Relaxed structures: amorphous Zn65Sn24Al11 oxide

A learned potential made each cell by melting and quenching, and DFT then relaxed it at 0 K.

A cell of the glass, with its volume free (Al4O56Sn11Zn28), relaxed in r2SCAN+rVV10:
99
Lattice="10.6603 0 0 0 10.6603 0 0 0 10.6603" pbc="T T T"
O 5.86 0.618 0.11
Zn 0.989 3.806 0.107
O 10.361 5.294 0.091
O 8.513 10.167 0.099
Zn 8.683 4.32 0.299
O 7.125 5.59 0.258
Zn 2.788 6.625 0.409
Zn 5.255 5.117 0.547
Sn 9.592 1.1 0.68
O 5.136 3.229 0.733
Zn 6.77 2.277 0.806
O 2.421 2.719 0.85
O 2.975 9.742 0.841
Zn 1.188 9.087 0.906
Zn 9.033 8.852 1.522
O 10.297 2.75 1.579
O 4.24 6.423 1.63
Zn 5.44 8.006 1.782
O 10.54 10.308 1.856
O 7.716 3.855 2.048
O 9.105 7.009 2.147
O 1.478 7.469 2.115
O 8.019 1.283 2.156
Zn 4.075 2.616 2.178
Zn 7.56 5.726 2.315
O 1.46 4.703 2.449
Zn 1.387 2.653 2.616
Zn 3.295 10.185 2.73
Sn 0.02 6.016 2.773
O 5.155 9.6 2.806
Zn 3.211 5.351 3.023
O 2.76 1.332 3.181
O 6.458 6.968 3.152
O 8.107 9.431 3.197
Sn 8.951 2.849 3.269
Sn 6.673 0.152 3.399
O 5.392 1.663 3.507
Zn 10.596 10.456 3.771
O 9.527 4.697 3.875
Al 1.946 7.787 3.863
O 3.71 3.733 4.012
O 10.614 1.853 4.078
O 1.783 9.51 4.151
O 3.373 6.896 4.266
Zn 7.755 7.918 4.298
O 0.508 7.007 4.534
Zn 5.21 6.61 4.557
O 7.918 2.019 4.815
Sn 3.808 1.754 4.867
O 9.801 9.994 5.499
O 6.704 10.342 5.453
O 6.003 5.094 5.632
O 3.949 10.469 5.588
O 8.695 6.805 5.653
Al 0.434 2.227 5.759
Zn 4.117 4.465 5.816
Zn 6.776 3.215 5.945
O 0.737 3.9 5.941
Zn 9.845 5.096 5.861
O 6.29 7.732 5.863
Zn 10.16 8.084 5.867
O 2.04 1.565 6.003
Zn 2.007 10.247 5.976
Sn 8.334 0.547 6.325
O 4.846 2.618 6.335
Sn 5.189 9.24 6.489
Sn 7.27 6.142 6.919
O 9.906 1.709 7.002
O 8.223 4.336 6.994
O 2.98 5.147 7.095
O 3.783 8.03 7.268
O 7.156 1.788 7.5
Al 1.43 4.476 7.466
O 0.068 5.526 7.733
O 0.108 8.183 7.695
Zn 5.248 1.518 7.919
O 1.528 10.284 7.896
Zn 2.162 8.406 8.12
O 8.392 10.027 8.091
Zn 8.687 2.849 8.235
O 5.532 10.155 8.21
Zn 3.998 6.261 8.263
O 5.96 6.356 8.407
Zn 1.781 1.477 8.536
O 8.449 6.909 8.738
O 1.465 3.36 8.841
Sn 10.296 9.855 8.757
O 3.707 1.584 9.062
Sn 10.462 6.724 9.255
O 1.837 7.135 9.54
Al 7.011 6.838 9.735
Sn 6.892 10.027 9.657
O 0.196 0.8 9.804
O 3.783 5.225 9.909
Zn 3.535 3.32 9.952
O 8.455 2.518 10.166
O 10.379 8.504 10.331
Zn 3.918 0.382 10.548
O 6.427 8.274 10.566

A cell of the glass, with its volume free (Al6O58Sn10Zn29), relaxed in r2SCAN+rVV10:
103
Lattice="10.6911 0 0 0 10.6911 0 0 0 10.6911" pbc="T T T"
O 9.95 7.88 0.13
O 1.016 2.577 0.274
Zn 6.698 7.41 0.34
Zn 1.857 10.051 0.642
O 5.432 0.345 0.697
Zn 6.125 4.485 0.852
Zn 9.107 3.796 1.089
O 4.699 2.839 1.194
O 2.726 8.103 1.24
O 10.359 5.282 1.263
O 4.701 5.717 1.301
O 8.336 10.463 1.371
Al 9.546 6.84 1.49
O 2.673 0.822 1.63
O 7.875 7.096 2.007
O 5.647 8.343 1.995
O 0.365 10.483 1.984
O 9.837 2.262 2.14
Zn 6.654 10.089 2.106
O 7.514 4.049 2.153
Al 9.519 0.516 2.33
Sn 4.497 1.162 2.343
Sn 1.235 2.132 2.255
Zn 3.877 4.34 2.538
O 1.974 3.921 2.668
Zn 1.107 5.601 2.909
O 10.536 7.106 2.952
Sn 3.743 8.143 3.038
Zn 0.484 8.905 3.026
Zn 7.958 2.361 3.138
O 6.32 1.31 3.24
Al 6.771 7.64 3.34
O 2.949 6.226 3.572
O 4.234 10.099 3.588
Zn 7.187 4.893 3.869
O 8.978 0.795 4.009
O 3.892 2.19 3.986
O 7.176 9.253 4.044
O 2.055 8.789 4.116
O 5.183 4.513 4.215
O 1.345 1.512 4.276
O 5.188 7.426 4.346
O 7.702 6.593 4.621
O 9.906 9.203 4.646
Zn 9.557 7.215 4.708
Zn 3.067 0.511 4.806
O 7.543 3.216 4.868
Al 8.414 10.109 4.93
Sn 5.63 2.489 4.995
Zn 0.289 0.144 5.148
Zn 5.573 9.41 5.239
Sn 3.936 5.739 5.342
Al 1.573 8.115 5.706
O 5.399 0.535 5.849
O 10.552 3.967 5.75
O 0.407 6.83 5.754
Zn 9.098 2.711 5.998
O 3.167 7.525 6.197
O 2.582 4.557 6.346
Sn 1.392 2.783 6.366
Zn 6.885 6.467 6.445
O 10.54 1.376 6.615
O 1.159 9.563 6.613
O 8.229 10.406 6.643
O 2.754 1.175 6.71
O 5.109 3.002 6.827
Zn 10.277 5.51 6.902
O 6.161 8.335 6.873
O 5.085 5.936 7.032
O 8.316 5.658 7.481
Sn 4.67 1.223 7.608
O 8.002 2.763 7.556
Zn 10.197 10.19 7.615
Sn 4.409 7.768 7.817
Zn 7.702 8.928 7.873
Zn 2.262 10.317 8.036
Zn 2.1 5.279 8.137
O 9.576 8.365 8.102
Zn 7.936 1.002 8.22
O 4.169 9.812 8.208
O 1.27 3.181 8.358
O 0.223 5.97 8.738
Sn 7.764 4.211 8.846
O 2.681 7.16 8.818
O 6.177 0.845 8.958
O 9.517 0.455 9.232
Zn 8.984 6.857 9.193
Zn 0.661 7.928 9.179
O 3.908 1.797 9.397
Zn 10.563 2.058 9.393
O 1.338 9.717 9.577
O 5.044 7.598 9.801
O 7.309 8.911 9.802
Zn 5.547 9.771 9.838
O 9.391 3.607 9.875
Zn 2.607 2.98 9.958
O 6.393 3.341 10.001
O 7.609 5.809 10.147
O 2.511 4.946 10.192
Zn 0.455 4.695 10.262
Al 5.413 1.906 10.364
Zn 9.058 9.641 10.45
Sn 3.482 6.65 10.689

A cell of the glass, with its volume free (Al6O57Sn10Zn28), relaxed in r2SCAN+rVV10:
101
Lattice="10.9626 0 0 0 10.9626 0 0 0 10.9626" pbc="T T T"
O 5.312 5.328 0.024
O 9.227 8.171 0.106
Zn 4.686 0.759 0.323
O 1.322 1.376 0.353
Zn 7.093 4.791 0.644
Al 4.54 3.918 0.694
Zn 1.671 7.615 0.838
Zn 6.868 9.472 0.843
O 0.757 9.277 0.909
Zn 4.17 8.92 0.964
Zn 1.055 4.345 1.085
O 0.194 6.14 1.09
O 2.958 4.069 1.507
O 5.317 10.444 1.58
Al 0.119 1.344 1.71
Sn 9.797 9.217 1.702
Zn 2.672 2.081 1.84
O 10.539 3.063 1.759
O 5.995 3.699 1.77
O 3.326 7.713 2.201
O 9.916 0.172 2.32
O 7.903 8.885 2.341
Zn 3.116 5.824 2.637
O 4.361 1.806 2.694
Al 10.633 6.355 2.775
O 1.389 1.207 2.929
O 10.537 8.056 3.223
Zn 5.287 0.238 3.403
O 9.322 5.369 3.356
Zn 9.714 3.484 3.53
O 1.264 5.838 3.453
Sn 5.324 3.332 3.634
O 4.275 4.998 3.913
Zn 3.662 8.519 3.927
Zn 7.306 8.755 4.161
Zn 9.43 0.437 4.306
O 5.369 9.54 4.265
O 2.154 9.646 4.303
Al 1.726 0.346 4.404
O 8.617 2.208 4.432
O 6.707 4.327 4.725
Zn 0.628 8.623 4.817
O 0.229 3.496 4.859
O 5.737 1.834 4.995
Zn 5.535 6.093 4.965
O 8.175 10.212 5.031
Zn 8.398 5.577 5.163
Sn 0.968 5.288 5.326
O 7.168 7.123 5.336
O 0.219 0.569 5.364
O 2.689 1.452 5.401
O 4.251 7.444 5.524
Sn 7.438 2.75 5.94
O 10.135 5.929 6.006
Zn 4.989 9.217 6.129
O 2.356 4.153 6.195
O 1.435 7.044 6.211
Sn 1.078 2.337 6.263
Zn 4.373 1.303 6.393
O 10.654 9.048 6.436
Zn 7.666 10.438 6.791
O 8.119 4.314 6.931
Zn 3.145 7.024 7.035
O 4.105 10.581 7.208
Zn 7.061 7.36 7.328
Zn 10.728 10.785 7.306
O 7.256 1.375 7.378
Sn 10.515 7.339 7.364
O 10.587 2.122 7.59
O 4.798 2.911 7.618
O 6.361 9.192 7.624
Al 3.29 3.814 7.655
O 2.191 2.537 8.154
O 8.997 10.581 8.243
O 8.756 7.508 8.29
O 3.346 5.388 8.4
O 6.139 6.071 8.432
O 3.814 8.07 8.472
Zn 7.516 4.702 8.701
O 0.891 0.054 8.884
Sn 4.802 9.784 8.925
Al 5.463 2.306 9.13
O 0.326 6.72 9.057
Sn 8.068 1.078 9.342
Sn 0.649 1.994 9.377
O 5.747 0.58 9.475
Zn 1.712 5.51 9.54
Zn 8.686 9.095 9.478
O 7.056 2.911 9.624
Sn 4.638 6.651 9.662
O 0.64 3.942 10.141
O 9.71 1.848 10.243
Zn 9.911 6.533 10.43
O 4.383 2.576 10.546
O 8.567 5.083 10.51
O 5.537 8.414 10.489
O 3.501 10.232 10.508
Zn 1.558 10.341 10.507
O 7.99 10.562 10.697
O 2.855 6.546 10.75
Zn 9.67 3.611 10.96

A cell of the glass, with its volume free (Al4O56Sn11Zn28), relaxed in r2SCAN+rVV10:
99
Lattice="10.7325 0 0 0 10.7325 0 0 0 10.7325" pbc="T T T"
Zn 7.454 6.102 0.13
O 10.529 9.785 0.192
O 2.967 7.047 0.311
O 7.794 0.044 0.37
Zn 0.892 2.193 0.368
Zn 5.025 3.505 0.516
Sn 1.662 5.439 0.519
O 4.629 10.651 0.539
O 0.049 6.659 0.721
Sn 6.346 9.425 0.78
O 9.616 2.081 0.969
O 7.936 7.805 1.024
Zn 3.436 8.996 0.957
O 3.315 4.412 1.227
O 8.374 4.636 1.219
Zn 4.519 6.231 1.36
O 5.132 8.201 1.801
Zn 0.632 10.608 2.011
Sn 8.232 0.947 2.084
Zn 9.937 5.668 2.117
O 1.3 1.832 2.207
O 5.76 2.996 2.199
O 1.985 9.284 2.2
O 0.841 4.614 2.279
Zn 2.439 3.358 2.615
O 6.086 5.99 2.71
O 6.725 10.517 2.718
Zn 10.443 3.02 2.775
Sn 7.179 4.286 2.901
Zn 7.933 7.287 2.89
O 9.799 0.195 3.086
O 8.339 2.577 3.28
O 3.454 6.968 3.29
O 8.731 5.615 3.637
Al 5.317 7.414 3.672
Zn 4.813 2.652 3.866
Sn 2.714 8.803 3.962
O 6.949 8.156 4.188
O 3.148 3.525 4.402
O 4.636 9.081 4.359
Zn 9.729 1.391 4.628
Zn 3.406 5.536 4.649
O 6.332 3.831 4.717
Sn 6.446 10.027 4.728
O 10.395 3.408 4.768
O 2.113 10.594 4.756
O 5.242 1.071 5.013
O 7.984 0.509 5.331
O 5.025 6.465 5.281
Zn 6.968 2.173 5.407
Zn 9.278 4.879 5.434
Zn 1.419 3.618 5.535
Zn 3.603 0.514 5.815
O 1.856 5.503 5.766
O 2.551 8.2 5.906
O 10.434 8.345 5.974
Zn 0.727 10.027 5.955
Zn 6.171 5.19 6.119
O 10.633 1.132 6.298
Zn 4.567 7.988 6.464
O 7.932 5.718 6.569
Sn 1.067 7.049 6.675
O 6.027 9.302 6.653
Zn 8.841 1.165 7.23
O 7.564 2.615 7.202
O 10.4 5.586 7.268
O 1.685 3.17 7.492
O 2.973 0.708 7.589
Zn 9.483 8.965 7.564
O 5.21 4.189 7.693
Sn 1.017 1.328 8.034
Al 8.843 6.076 8.008
O 0.395 10.128 8.035
O 4.232 7.09 8.126
O 8.254 10.318 8.211
Al 6.56 9.789 8.261
Zn 3.352 3.781 8.399
O 5.628 0.577 8.481
Zn 0.742 4.604 8.498
Sn 6.14 2.545 8.555
O 1.323 7.54 8.582
O 9.025 7.607 8.819
Zn 5.284 5.799 8.894
O 9.882 1.896 8.968
O 8.371 5.057 9.333
O 2.45 5.292 9.282
Al 2.945 7.348 9.264
Sn 3.816 0.437 9.5
O 4.326 2.541 9.63
O 6.203 8.776 9.626
O 3.062 9.22 9.642
Zn 1.131 9.339 9.623
Zn 9.286 0.165 9.877
O 1.869 1.108 9.899
O 7.108 2.701 10.243
Sn 8.979 3.421 10.311
O 0.314 3.968 10.31
O 5.668 5.374 10.654
Zn 9.629 8.014 10.678
